Relaxed structures from a DFT study of an adlayer of NH3 on Mo(321)

They can include metastable forms and reference structures, such as a clean host or a free molecule. Learned potentials proposed many of the starting structures, and made any amorphous part.

A slab (H3Mo66N), relaxed in rev-vdW-DF2 with the first 30 atoms held:
70
Lattice="9.9571 0 0 -1.9914 11.1768 0 0 0 25" pbc="T T F"
Mo 0 0 6
Mo 7.966 1.863 6
Mo 5.974 3.726 6
Mo 3.983 5.588 6
Mo 1.991 7.451 6
Mo 0 9.314 6
Mo 2.987 0.532 6.841
Mo 0.996 2.395 6.841
Mo 8.961 4.258 6.841
Mo 6.97 6.121 6.841
Mo 4.978 7.983 6.841
Mo 2.987 9.846 6.841
Mo 5.974 1.065 7.683
Mo 3.983 2.927 7.683
Mo 1.991 4.79 7.683
Mo 0 6.653 7.683
Mo 7.966 8.516 7.683
Mo 5.974 10.379 7.683
Mo 8.961 1.597 8.525
Mo 6.97 3.46 8.525
Mo 4.978 5.322 8.525
Mo 2.987 7.185 8.525
Mo 0.996 9.048 8.525
Mo -0.996 10.911 8.525
Mo 3.983 0.266 9.366
Mo 1.991 2.129 9.366
Mo 0 3.992 9.366
Mo 7.966 5.854 9.366
Mo 5.974 7.717 9.366
Mo 3.983 9.58 9.366
Mo 6.989 0.785 10.216
Mo 5.002 2.653 10.216
Mo 3.008 4.516 10.215
Mo 1.018 6.381 10.219
Mo -0.972 8.241 10.215
Mo 6.991 10.104 10.217
Mo 0.038 1.3 11.067
Mo 8.004 3.162 11.071
Mo 6.013 5.03 11.067
Mo 4.021 6.893 11.069
Mo 2.035 8.759 11.071
Mo 0.042 10.617 11.07
Mo 3.017 1.846 11.896
Mo 1.034 3.704 11.906
Mo -0.961 5.569 11.904
Mo 7.011 7.428 11.902
Mo 5.008 9.294 11.907
Mo 3.029 11.154 11.893
Mo 7.98 0.505 12.793
Mo 5.992 2.378 12.762
Mo 4.01 4.247 12.774
Mo 2.018 6.107 12.771
Mo 0.035 7.973 12.775
Mo 7.997 9.825 12.774
Mo 0.957 1.083 13.481
Mo 8.931 2.946 13.481
Mo 6.941 4.809 13.486
Mo 4.951 6.662 13.48
Mo 2.972 8.564 13.495
Mo 0.991 10.397 13.48
Mo 3.927 1.592 14.183
Mo 1.965 3.437 14.226
Mo -0.023 5.297 14.219
Mo 7.949 7.151 14.225
Mo 5.96 9.004 14.22
Mo 4.064 10.878 14.313
H 6.547 1.712 16.131
N 6.474 0.704 16.325
H 7.389 0.396 16.673
H 5.783 0.563 17.069

A slab (H3Mo66N), relaxed in rev-vdW-DF2 with the first 30 atoms held:
70
Lattice="9.9571 0 0 -1.9914 11.1768 0 0 0 25" pbc="T T F"
Mo 0 0 6
Mo 7.966 1.863 6
Mo 5.974 3.726 6
Mo 3.983 5.588 6
Mo 1.991 7.451 6
Mo 0 9.314 6
Mo 2.987 0.532 6.841
Mo 0.996 2.395 6.841
Mo 8.961 4.258 6.841
Mo 6.97 6.121 6.841
Mo 4.978 7.983 6.841
Mo 2.987 9.846 6.841
Mo 5.974 1.065 7.683
Mo 3.983 2.927 7.683
Mo 1.991 4.79 7.683
Mo 0 6.653 7.683
Mo 7.966 8.516 7.683
Mo 5.974 10.379 7.683
Mo 8.961 1.597 8.525
Mo 6.97 3.46 8.525
Mo 4.978 5.322 8.525
Mo 2.987 7.185 8.525
Mo 0.996 9.048 8.525
Mo -0.996 10.911 8.525
Mo 3.983 0.266 9.366
Mo 1.991 2.129 9.366
Mo 0 3.992 9.366
Mo 7.966 5.854 9.366
Mo 5.974 7.717 9.366
Mo 3.983 9.58 9.366
Mo 6.989 0.785 10.216
Mo 5.002 2.652 10.216
Mo 3.008 4.516 10.215
Mo 1.018 6.381 10.219
Mo -0.973 8.241 10.215
Mo 6.99 10.104 10.217
Mo 0.038 1.3 11.068
Mo 8.004 3.162 11.072
Mo 6.013 5.029 11.067
Mo 4.021 6.893 11.069
Mo 2.035 8.759 11.071
Mo 0.041 10.617 11.069
Mo 3.016 1.846 11.896
Mo 1.034 3.704 11.906
Mo -0.961 5.568 11.904
Mo 7.011 7.428 11.902
Mo 5.008 9.294 11.907
Mo 3.028 11.154 11.893
Mo 7.979 0.504 12.795
Mo 5.992 2.377 12.763
Mo 4.01 4.247 12.774
Mo 2.018 6.107 12.77
Mo 0.035 7.973 12.775
Mo 7.997 9.825 12.774
Mo 0.956 1.083 13.481
Mo 8.931 2.946 13.481
Mo 6.941 4.809 13.486
Mo 4.951 6.662 13.48
Mo 2.972 8.564 13.496
Mo 0.991 10.397 13.48
Mo 3.926 1.592 14.182
Mo 1.965 3.437 14.226
Mo -0.023 5.297 14.219
Mo 7.949 7.151 14.225
Mo 5.96 9.003 14.221
Mo 4.062 10.875 14.313
H 6.501 1.69 16.17
N 6.446 0.677 16.342
H 7.365 0.38 16.69
H 5.754 0.508 17.078

A slab (H3Mo66N), relaxed in rev-vdW-DF2 with the first 30 atoms held:
70
Lattice="9.9571 0 0 -1.9914 11.1768 0 0 0 25" pbc="T T F"
Mo 0 0 6
Mo 7.966 1.863 6
Mo 5.974 3.726 6
Mo 3.983 5.588 6
Mo 1.991 7.451 6
Mo 0 9.314 6
Mo 2.987 0.532 6.841
Mo 0.996 2.395 6.841
Mo 8.961 4.258 6.841
Mo 6.97 6.121 6.841
Mo 4.978 7.983 6.841
Mo 2.987 9.846 6.841
Mo 5.974 1.065 7.683
Mo 3.983 2.927 7.683
Mo 1.991 4.79 7.683
Mo 0 6.653 7.683
Mo 7.966 8.516 7.683
Mo 5.974 10.379 7.683
Mo 8.961 1.597 8.525
Mo 6.97 3.46 8.525
Mo 4.978 5.322 8.525
Mo 2.987 7.185 8.525
Mo 0.996 9.048 8.525
Mo -0.996 10.911 8.525
Mo 3.983 0.266 9.366
Mo 1.991 2.129 9.366
Mo 0 3.992 9.366
Mo 7.966 5.854 9.366
Mo 5.974 7.717 9.366
Mo 3.983 9.58 9.366
Mo 6.991 0.787 10.214
Mo 5 2.651 10.214
Mo 3.009 4.511 10.217
Mo 1.019 6.38 10.218
Mo -0.974 8.241 10.214
Mo 6.992 10.104 10.217
Mo 0.04 1.304 11.067
Mo 8.006 3.166 11.069
Mo 6.01 5.03 11.068
Mo 4.02 6.891 11.066
Mo 2.023 8.773 11.081
Mo 0.039 10.613 11.063
Mo 3.028 1.818 11.911
Mo 1.038 3.707 11.906
Mo -0.955 5.562 11.904
Mo 7.005 7.426 11.9
Mo 5.018 9.288 11.905
Mo 3.032 11.156 11.907
Mo 7.993 0.516 12.774
Mo 6.006 2.385 12.768
Mo 4.004 4.24 12.775
Mo 2.019 6.111 12.775
Mo 0.026 7.972 12.763
Mo 7.989 9.831 12.763
Mo 0.964 1.095 13.464
Mo 8.931 2.95 13.484
Mo 6.936 4.808 13.484
Mo 4.945 6.666 13.485
Mo 2.979 8.543 13.475
Mo 0.958 10.377 13.601
Mo 3.987 1.581 14.21
Mo 1.97 3.441 14.222
Mo -0.021 5.297 14.22
Mo 7.935 7.156 14.211
Mo 5.968 9.016 14.224
Mo 3.992 10.893 14.225
H -0.662 9.736 15.782
N 0.354 9.899 15.772
H 0.816 9.036 16.079
H 0.576 10.646 16.438

A slab (H3Mo66N), relaxed in rev-vdW-DF2 with the first 30 atoms held:
70
Lattice="9.9571 0 0 -1.9914 11.1768 0 0 0 25" pbc="T T F"
Mo 0 0 6
Mo 7.966 1.863 6
Mo 5.974 3.726 6
Mo 3.983 5.588 6
Mo 1.991 7.451 6
Mo 0 9.314 6
Mo 2.987 0.532 6.841
Mo 0.996 2.395 6.841
Mo 8.961 4.258 6.841
Mo 6.97 6.121 6.841
Mo 4.978 7.983 6.841
Mo 2.987 9.846 6.841
Mo 5.974 1.065 7.683
Mo 3.983 2.927 7.683
Mo 1.991 4.79 7.683
Mo 0 6.653 7.683
Mo 7.966 8.516 7.683
Mo 5.974 10.379 7.683
Mo 8.961 1.597 8.525
Mo 6.97 3.46 8.525
Mo 4.978 5.322 8.525
Mo 2.987 7.185 8.525
Mo 0.996 9.048 8.525
Mo -0.996 10.911 8.525
Mo 3.983 0.266 9.366
Mo 1.991 2.129 9.366
Mo 0 3.992 9.366
Mo 7.966 5.854 9.366
Mo 5.974 7.717 9.366
Mo 3.983 9.58 9.366
Mo 6.99 0.79 10.217
Mo 4.998 2.648 10.216
Mo 3.01 4.515 10.216
Mo 1.017 6.379 10.215
Mo -0.974 8.244 10.219
Mo 6.993 10.104 10.215
Mo 0.041 1.303 11.069
Mo 8.004 3.163 11.068
Mo 6.012 5.024 11.072
Mo 4.021 6.892 11.067
Mo 2.029 8.756 11.069
Mo 0.043 10.621 11.071
Mo 3.029 1.84 11.894
Mo 1.025 3.709 11.896
Mo -0.958 5.567 11.906
Mo 7.005 7.431 11.904
Mo 5.02 9.29 11.902
Mo 3.016 11.157 11.907
Mo 7.997 0.511 12.774
Mo 5.987 2.367 12.795
Mo 4.001 4.24 12.763
Mo 2.018 6.11 12.773
Mo 0.027 7.97 12.77
Mo 8.001 9.836 12.775
Mo 0.991 1.083 13.48
Mo 8.922 2.946 13.481
Mo 6.939 4.809 13.481
Mo 4.949 6.671 13.486
Mo 2.96 8.525 13.48
Mo 0.981 10.427 13.496
Mo 1.935 3.455 14.182
Mo -0.027 5.3 14.226
Mo 7.943 7.16 14.219
Mo 5.957 9.013 14.225
Mo 3.969 10.867 14.22
Mo 4.061 1.561 14.313
H 4.557 3.548 16.153
N 4.447 2.542 16.343
H 5.338 2.206 16.726
H 3.723 2.423 17.059

A slab (H3Mo66N), relaxed in rev-vdW-DF2 with the first 30 atoms held:
70
Lattice="9.9571 0 0 -1.9914 11.1768 0 0 0 25" pbc="T T F"
Mo 0 0 6
Mo 7.966 1.863 6
Mo 5.974 3.726 6
Mo 3.983 5.588 6
Mo 1.991 7.451 6
Mo 0 9.314 6
Mo 2.987 0.532 6.841
Mo 0.996 2.395 6.841
Mo 8.961 4.258 6.841
Mo 6.97 6.121 6.841
Mo 4.978 7.983 6.841
Mo 2.987 9.846 6.841
Mo 5.974 1.065 7.683
Mo 3.983 2.927 7.683
Mo 1.991 4.79 7.683
Mo 0 6.653 7.683
Mo 7.966 8.516 7.683
Mo 5.974 10.379 7.683
Mo 8.961 1.597 8.525
Mo 6.97 3.46 8.525
Mo 4.978 5.322 8.525
Mo 2.987 7.185 8.525
Mo 0.996 9.048 8.525
Mo -0.996 10.911 8.525
Mo 3.983 0.266 9.366
Mo 1.991 2.129 9.366
Mo 0 3.992 9.366
Mo 7.966 5.854 9.366
Mo 5.974 7.717 9.366
Mo 3.983 9.58 9.366
Mo 6.989 0.785 10.216
Mo 5.002 2.652 10.216
Mo 3.008 4.516 10.215
Mo 1.018 6.381 10.219
Mo -0.972 8.241 10.215
Mo 6.99 10.104 10.217
Mo 0.038 1.3 11.068
Mo 8.004 3.162 11.072
Mo 6.013 5.029 11.067
Mo 4.021 6.893 11.069
Mo 2.035 8.759 11.071
Mo 0.041 10.617 11.069
Mo 3.016 1.846 11.896
Mo 1.034 3.704 11.906
Mo -0.961 5.568 11.904
Mo 7.011 7.428 11.902
Mo 5.008 9.294 11.907
Mo 3.028 11.154 11.893
Mo 7.979 0.504 12.795
Mo 5.992 2.377 12.763
Mo 4.01 4.247 12.774
Mo 2.018 6.107 12.77
Mo 0.035 7.973 12.775
Mo 7.997 9.825 12.774
Mo 0.956 1.083 13.481
Mo 8.931 2.946 13.481
Mo 6.941 4.809 13.486
Mo 4.951 6.662 13.48
Mo 2.973 8.564 13.496
Mo 0.99 10.397 13.48
Mo 3.926 1.593 14.182
Mo 1.964 3.437 14.226
Mo -0.023 5.297 14.219
Mo 7.949 7.15 14.225
Mo 5.96 9.003 14.22
Mo 4.062 10.874 14.313
H 6.558 1.675 16.163
N 6.434 0.67 16.348
H 7.316 0.322 16.74
H 5.701 0.558 17.055

A slab (H12Mo66N4), relaxed in rev-vdW-DF2 with the first 30 atoms held:
82
Lattice="9.9571 0 0 -1.9914 11.1768 0 0 0 25" pbc="T T F"
Mo 0 0 6
Mo 7.966 1.863 6
Mo 5.974 3.726 6
Mo 3.983 5.588 6
Mo 1.991 7.451 6
Mo 0 9.314 6
Mo 2.987 0.532 6.841
Mo 0.996 2.395 6.841
Mo 8.961 4.258 6.841
Mo 6.97 6.121 6.841
Mo 4.978 7.983 6.841
Mo 2.987 9.846 6.841
Mo 5.974 1.065 7.683
Mo 3.983 2.927 7.683
Mo 1.991 4.79 7.683
Mo 0 6.653 7.683
Mo 7.966 8.516 7.683
Mo 5.974 10.379 7.683
Mo 8.961 1.597 8.525
Mo 6.97 3.46 8.525
Mo 4.978 5.322 8.525
Mo 2.987 7.185 8.525
Mo 0.996 9.048 8.525
Mo -0.996 10.911 8.525
Mo 3.983 0.266 9.366
Mo 1.991 2.129 9.366
Mo 0 3.992 9.366
Mo 7.966 5.854 9.366
Mo 5.974 7.717 9.366
Mo 3.983 9.58 9.366
Mo 6.991 0.796 10.216
Mo 4.999 2.653 10.214
Mo 3.008 4.519 10.216
Mo 1.014 6.376 10.21
Mo -0.974 8.245 10.217
Mo 6.99 10.106 10.214
Mo 0.034 1.316 11.078
Mo 8.008 3.164 11.055
Mo 6.015 5.028 11.067
Mo 4.025 6.893 11.062
Mo 2.029 8.758 11.066
Mo 0.04 10.622 11.063
Mo 3.034 1.838 11.896
Mo 1.014 3.712 11.899
Mo -0.95 5.55 11.895
Mo 6.992 7.442 11.89
Mo 5.023 9.287 11.887
Mo 3.004 11.165 11.891
Mo 7.984 0.51 12.757
Mo 5.991 2.378 12.785
Mo 4 4.236 12.763
Mo 2.019 6.117 12.778
Mo 0.012 7.968 12.752
Mo 7.985 9.832 12.796
Mo 1.009 1.072 13.47
Mo 6.966 4.808 13.459
Mo 4.959 6.696 13.5
Mo 2.978 8.524 13.471
Mo 0.975 10.414 13.502
Mo 8.93 2.945 13.573
Mo 1.95 3.455 14.187
Mo 7.915 7.162 14.193
Mo 3.923 10.899 14.19
Mo 4.069 1.543 14.329
Mo 0.103 5.318 14.316
Mo 6.04 8.971 14.317
H 7.582 1.863 15.717
N 8.37 2.528 15.774
H 0.663 7.511 15.897
H 4.718 3.517 16.09
N 0.709 6.519 16.179
H 9.153 2.11 16.288
H 8.064 3.384 16.251
H 1.7 6.304 16.349
N 4.316 2.604 16.351
H 7.213 10.196 16.447
N 6.3 9.723 16.462
H 5.584 10.396 16.762
H 3.453 2.773 16.878
H 4.98 2.108 16.956
H 0.183 6.391 17.049
H 6.339 8.955 17.14

A slab (H12Mo66N4), relaxed in rev-vdW-DF2 with the first 30 atoms held:
82
Lattice="9.9571 0 0 -1.9914 11.1768 0 0 0 25" pbc="T T F"
Mo 0 0 6
Mo 7.966 1.863 6
Mo 5.974 3.726 6
Mo 3.983 5.588 6
Mo 1.991 7.451 6
Mo 0 9.314 6
Mo 2.987 0.532 6.841
Mo 0.996 2.395 6.841
Mo 8.961 4.258 6.841
Mo 6.97 6.121 6.841
Mo 4.978 7.983 6.841
Mo 2.987 9.846 6.841
Mo 5.974 1.065 7.683
Mo 3.983 2.927 7.683
Mo 1.991 4.79 7.683
Mo 0 6.653 7.683
Mo 7.966 8.516 7.683
Mo 5.974 10.379 7.683
Mo 8.961 1.597 8.525
Mo 6.97 3.46 8.525
Mo 4.978 5.322 8.525
Mo 2.987 7.185 8.525
Mo 0.996 9.048 8.525
Mo -0.996 10.911 8.525
Mo 3.983 0.266 9.366
Mo 1.991 2.129 9.366
Mo 0 3.992 9.366
Mo 7.966 5.854 9.366
Mo 5.974 7.717 9.366
Mo 3.983 9.58 9.366
Mo 6.987 0.79 10.214
Mo 4.997 2.654 10.219
Mo 3.006 4.516 10.21
Mo 1.018 6.386 10.214
Mo -0.976 8.242 10.213
Mo 6.992 10.107 10.215
Mo 0.042 1.306 11.063
Mo 8.003 3.165 11.068
Mo 6.015 5.026 11.067
Mo 4.022 6.891 11.066
Mo 2.035 8.76 11.063
Mo 0.041 10.619 11.07
Mo 3 1.847 11.884
Mo 1.031 3.706 11.88
Mo -0.977 5.575 11.896
Mo 7.011 7.427 11.887
Mo 4.997 9.298 11.895
Mo 3.027 11.168 11.899
Mo 7.993 0.515 12.775
Mo 5.979 2.371 12.778
Mo 4.003 4.23 12.77
Mo 2.011 6.11 12.751
Mo 0.021 7.966 12.783
Mo 7.991 9.828 12.759
Mo 0.971 1.104 13.486
Mo 8.956 2.931 13.473
Mo 6.94 4.828 13.502
Mo 4.976 6.648 13.473
Mo 2.963 8.547 13.497
Mo 1.01 10.397 13.479
Mo -0.059 5.302 14.196
Mo 5.92 9.018 14.192
Mo 3.958 1.537 14.264
Mo 2.023 3.465 14.272
Mo 8.033 7.148 14.31
Mo 4.084 10.869 14.313
H 2.651 5.612 15.821
H 6.65 1.832 16.041
H -1.32 9.233 15.969
H 7.852 0.712 16.081
N 6.833 0.827 16.182
N 2.718 4.634 16.152
H 3.721 4.462 16.303
N -1.406 8.246 16.258
N 3.566 1.35 16.555
H -0.48 7.933 16.572
H 2.55 1.46 16.673
H 3.796 0.374 16.779
H 2.212 4.554 17.04
H 7.887 8.177 17.035
H 6.567 0.546 17.132
H 4.047 1.967 17.22

A slab (H12Mo66N4), relaxed in rev-vdW-DF2 with the first 30 atoms held:
82
Lattice="9.9571 0 0 -1.9914 11.1768 0 0 0 25" pbc="T T F"
Mo 0 0 6
Mo 7.966 1.863 6
Mo 5.974 3.726 6
Mo 3.983 5.588 6
Mo 1.991 7.451 6
Mo 0 9.314 6
Mo 2.987 0.532 6.841
Mo 0.996 2.395 6.841
Mo 8.961 4.258 6.841
Mo 6.97 6.121 6.841
Mo 4.978 7.983 6.841
Mo 2.987 9.846 6.841
Mo 5.974 1.065 7.683
Mo 3.983 2.927 7.683
Mo 1.991 4.79 7.683
Mo 0 6.653 7.683
Mo 7.966 8.516 7.683
Mo 5.974 10.379 7.683
Mo 8.961 1.597 8.525
Mo 6.97 3.46 8.525
Mo 4.978 5.322 8.525
Mo 2.987 7.185 8.525
Mo 0.996 9.048 8.525
Mo -0.996 10.911 8.525
Mo 3.983 0.266 9.366
Mo 1.991 2.129 9.366
Mo 0 3.992 9.366
Mo 7.966 5.854 9.366
Mo 5.974 7.717 9.366
Mo 3.983 9.58 9.366
Mo 6.995 0.795 10.215
Mo 4.998 2.658 10.214
Mo 3.008 4.513 10.214
Mo 1.016 6.376 10.215
Mo -0.978 8.241 10.214
Mo 6.992 10.107 10.217
Mo 0.044 1.303 11.058
Mo 8.001 3.186 11.073
Mo 6.018 5.03 11.057
Mo 4.022 6.891 11.066
Mo 2.029 8.754 11.06
Mo 0.029 10.632 11.075
Mo 3.016 1.843 11.902
Mo 1.047 3.679 11.897
Mo -0.969 5.579 11.896
Mo 7.012 7.412 11.896
Mo 5.004 9.302 11.893
Mo 3.031 11.148 11.897
Mo 7.999 0.532 12.765
Mo 6 2.373 12.756
Mo 4.006 4.243 12.782
Mo 2.007 6.1 12.76
Mo 0.016 7.973 12.785
Mo 7.976 9.831 12.757
Mo 8.979 2.954 13.444
Mo 4.966 6.676 13.465
Mo 2.946 8.527 13.491
Mo 0.985 10.388 13.473
Mo 0.977 1.072 13.585
Mo 6.938 4.83 13.586
Mo 3.982 1.561 14.219
Mo -0.03 5.311 14.19
Mo 5.904 9.046 14.183
Mo 3.972 10.877 14.237
Mo 2.105 3.435 14.315
Mo 8.057 7.147 14.314
H 9.426 0.21 15.742
H 5.763 3.479 15.713
N 0.331 0.777 15.782
N 6.461 4.237 15.768
H 2.927 5.452 15.92
H -0.6 8.683 16.077
H 0.112 1.672 16.238
H 1.053 0.292 16.325
H 7.295 3.89 16.253
N 2.508 4.577 16.277
H 6.069 5.031 16.286
N -1.43 8.13 16.339
H 7.808 8.768 16.701
H 1.69 4.828 16.842
H 3.191 4.104 16.878
H -1.161 7.476 17.081

A slab (H12Mo66N4), relaxed in rev-vdW-DF2 with the first 30 atoms held:
82
Lattice="9.9571 0 0 -1.9914 11.1768 0 0 0 25" pbc="T T F"
Mo 0 0 6
Mo 7.966 1.863 6
Mo 5.974 3.726 6
Mo 3.983 5.588 6
Mo 1.991 7.451 6
Mo 0 9.314 6
Mo 2.987 0.532 6.841
Mo 0.996 2.395 6.841
Mo 8.961 4.258 6.841
Mo 6.97 6.121 6.841
Mo 4.978 7.983 6.841
Mo 2.987 9.846 6.841
Mo 5.974 1.065 7.683
Mo 3.983 2.927 7.683
Mo 1.991 4.79 7.683
Mo 0 6.653 7.683
Mo 7.966 8.516 7.683
Mo 5.974 10.379 7.683
Mo 8.961 1.597 8.525
Mo 6.97 3.46 8.525
Mo 4.978 5.322 8.525
Mo 2.987 7.185 8.525
Mo 0.996 9.048 8.525
Mo -0.996 10.911 8.525
Mo 3.983 0.266 9.366
Mo 1.991 2.129 9.366
Mo 0 3.992 9.366
Mo 7.966 5.854 9.366
Mo 5.974 7.717 9.366
Mo 3.983 9.58 9.366
Mo 6.987 0.79 10.214
Mo 4.997 2.654 10.219
Mo 3.007 4.516 10.21
Mo 1.018 6.385 10.214
Mo -0.976 8.242 10.213
Mo 6.992 10.107 10.215
Mo 0.042 1.306 11.063
Mo 8.003 3.165 11.068
Mo 6.015 5.026 11.067
Mo 4.023 6.891 11.066
Mo 2.035 8.76 11.063
Mo 0.041 10.619 11.07
Mo 3 1.847 11.884
Mo 1.031 3.707 11.88
Mo -0.977 5.575 11.896
Mo 7.011 7.427 11.887
Mo 4.997 9.298 11.895
Mo 3.027 11.168 11.899
Mo 7.993 0.515 12.775
Mo 5.979 2.371 12.778
Mo 4.003 4.23 12.77
Mo 2.011 6.11 12.751
Mo 0.021 7.966 12.783
Mo 7.991 9.829 12.759
Mo 0.971 1.104 13.486
Mo 8.956 2.931 13.473
Mo 6.94 4.827 13.503
Mo 4.976 6.647 13.473
Mo 2.963 8.547 13.497
Mo 1.01 10.397 13.479
Mo -0.059 5.302 14.196
Mo 5.921 9.018 14.192
Mo 3.959 1.536 14.264
Mo 2.022 3.465 14.272
Mo 8.033 7.148 14.31
Mo 4.084 10.869 14.313
H 2.652 5.613 15.821
H 6.657 1.832 16.038
H -1.315 9.239 15.96
H 7.855 0.708 16.081
N 6.837 0.826 16.181
N 2.721 4.635 16.151
H 3.724 4.464 16.299
N -1.397 8.253 16.252
N 3.57 1.357 16.556
H -0.469 7.942 16.561
H 2.555 1.468 16.678
H 3.799 0.381 16.782
H 2.218 4.553 17.041
H 7.901 8.185 17.034
H 6.57 0.547 17.131
H 4.054 1.974 17.217

A slab (H18Mo66N6), relaxed in rev-vdW-DF2 with the first 30 atoms held:
90
Lattice="9.9571 0 0 -1.9914 11.1768 0 0 0 25" pbc="T T F"
Mo 0 0 6
Mo 7.966 1.863 6
Mo 5.974 3.726 6
Mo 3.983 5.588 6
Mo 1.991 7.451 6
Mo 0 9.314 6
Mo 2.987 0.532 6.841
Mo 0.996 2.395 6.841
Mo 8.961 4.258 6.841
Mo 6.97 6.121 6.841
Mo 4.978 7.983 6.841
Mo 2.987 9.846 6.841
Mo 5.974 1.065 7.683
Mo 3.983 2.927 7.683
Mo 1.991 4.79 7.683
Mo 0 6.653 7.683
Mo 7.966 8.516 7.683
Mo 5.974 10.379 7.683
Mo 8.961 1.597 8.525
Mo 6.97 3.46 8.525
Mo 4.978 5.322 8.525
Mo 2.987 7.185 8.525
Mo 0.996 9.048 8.525
Mo -0.996 10.911 8.525
Mo 3.983 0.266 9.366
Mo 1.991 2.129 9.366
Mo 0 3.992 9.366
Mo 7.966 5.854 9.366
Mo 5.974 7.717 9.366
Mo 3.983 9.58 9.366
Mo 6.992 0.793 10.214
Mo 4.999 2.658 10.215
Mo 3.009 4.518 10.214
Mo 1.016 6.383 10.215
Mo -0.974 8.244 10.214
Mo 6.99 10.109 10.215
Mo 0.043 1.305 11.053
Mo 8 3.182 11.072
Mo 6.018 5.03 11.053
Mo 4.017 6.908 11.072
Mo 2.035 8.756 11.053
Mo 0.034 10.634 11.072
Mo 3.012 1.853 11.89
Mo 1.046 3.683 11.893
Mo -0.971 5.578 11.89
Mo 7.02 7.409 11.893
Mo 5.003 9.304 11.89
Mo 3.037 11.134 11.893
Mo 7.988 0.526 12.783
Mo 5.987 2.373 12.754
Mo 4.005 4.252 12.783
Mo 2.004 6.099 12.755
Mo 0.022 7.978 12.783
Mo 7.979 9.824 12.754
Mo 8.965 2.953 13.452
Mo 4.982 6.678 13.453
Mo 0.999 10.404 13.452
Mo 0.973 1.086 13.573
Mo 6.947 4.812 13.573
Mo 2.964 8.538 13.573
Mo 3.948 1.59 14.192
Mo -0.035 5.316 14.192
Mo 5.939 9.041 14.192
Mo 2.099 3.416 14.322
Mo 8.073 7.141 14.322
Mo 4.09 10.867 14.322
H 9.574 0.039 15.74
H 5.591 3.765 15.74
H 1.609 7.49 15.74
N 0.388 0.726 15.782
N 6.362 4.452 15.782
N 2.379 8.177 15.782
H 7.057 1.381 16.178
H 0.047 1.591 16.222
H 3.073 5.107 16.178
H 6.022 5.316 16.223
H -0.909 8.833 16.176
H 2.039 9.041 16.223
H 1.176 0.353 16.323
H 7.15 4.077 16.323
H 3.168 7.803 16.323
N 6.359 0.654 16.394
N 2.377 4.378 16.394
N 8.352 8.105 16.393
H 5.526 1.113 16.784
H 1.543 4.834 16.787
H 7.519 8.562 16.786
H 6.755 0.014 17.09
H 2.776 3.738 17.089
H -1.206 7.465 17.088

A slab (H18Mo66N6), relaxed in rev-vdW-DF2 with the first 30 atoms held:
90
Lattice="9.9571 0 0 -1.9914 11.1768 0 0 0 25" pbc="T T F"
Mo 0 0 6
Mo 7.966 1.863 6
Mo 5.974 3.726 6
Mo 3.983 5.588 6
Mo 1.991 7.451 6
Mo 0 9.314 6
Mo 2.987 0.532 6.841
Mo 0.996 2.395 6.841
Mo 8.961 4.258 6.841
Mo 6.97 6.121 6.841
Mo 4.978 7.983 6.841
Mo 2.987 9.846 6.841
Mo 5.974 1.065 7.683
Mo 3.983 2.927 7.683
Mo 1.991 4.79 7.683
Mo 0 6.653 7.683
Mo 7.966 8.516 7.683
Mo 5.974 10.379 7.683
Mo 8.961 1.597 8.525
Mo 6.97 3.46 8.525
Mo 4.978 5.322 8.525
Mo 2.987 7.185 8.525
Mo 0.996 9.048 8.525
Mo -0.996 10.911 8.525
Mo 3.983 0.266 9.366
Mo 1.991 2.129 9.366
Mo 0 3.992 9.366
Mo 7.966 5.854 9.366
Mo 5.974 7.717 9.366
Mo 3.983 9.58 9.366
Mo 6.99 0.794 10.212
Mo 4.997 2.655 10.213
Mo 3.007 4.519 10.212
Mo 1.015 6.381 10.213
Mo -0.975 8.245 10.212
Mo 6.989 10.106 10.213
Mo 0.038 1.305 11.065
Mo 8.009 3.168 11.065
Mo 6.012 5.031 11.065
Mo 4.027 6.893 11.065
Mo 2.029 8.757 11.065
Mo 0.044 10.619 11.065
Mo 3.015 1.855 11.881
Mo 1.015 3.706 11.886
Mo -0.967 5.581 11.881
Mo 6.989 7.432 11.886
Mo 5.007 9.306 11.881
Mo 3.006 11.157 11.886
Mo 7.983 0.511 12.768
Mo 6 2.361 12.756
Mo 4 4.237 12.768
Mo 2.017 6.086 12.756
Mo 0.017 7.963 12.768
Mo 7.991 9.812 12.756
Mo 1.004 1.074 13.476
Mo 8.932 2.965 13.495
Mo 6.978 4.8 13.476
Mo 4.95 6.691 13.495
Mo 2.995 8.525 13.476
Mo 0.967 10.416 13.495
Mo 4.032 1.592 14.267
Mo 1.979 3.384 14.271
Mo 0.049 5.318 14.267
Mo 7.953 7.11 14.271
Mo 6.024 9.043 14.267
Mo 3.971 10.835 14.271
H 8.746 0.007 15.838
H 4.761 3.733 15.838
H 0.779 7.46 15.837
H 5.925 2.599 16.048
H 1.943 6.326 16.045
H 7.918 10.05 16.046
N 4.906 2.745 16.112
N 0.924 6.472 16.111
N 6.899 10.196 16.111
N 1.582 3.238 16.559
N 7.556 6.962 16.559
N 3.575 10.689 16.56
H 0.57 3.373 16.685
H 6.544 7.096 16.684
H 2.563 10.824 16.686
H 1.792 2.257 16.785
H 7.768 5.981 16.785
H 3.785 9.707 16.784
H 4.606 2.615 17.086
H 0.625 6.341 17.086
H 6.6 10.065 17.086
H 6.073 0.121 17.214
H 2.088 3.848 17.213
H 8.061 7.573 17.214
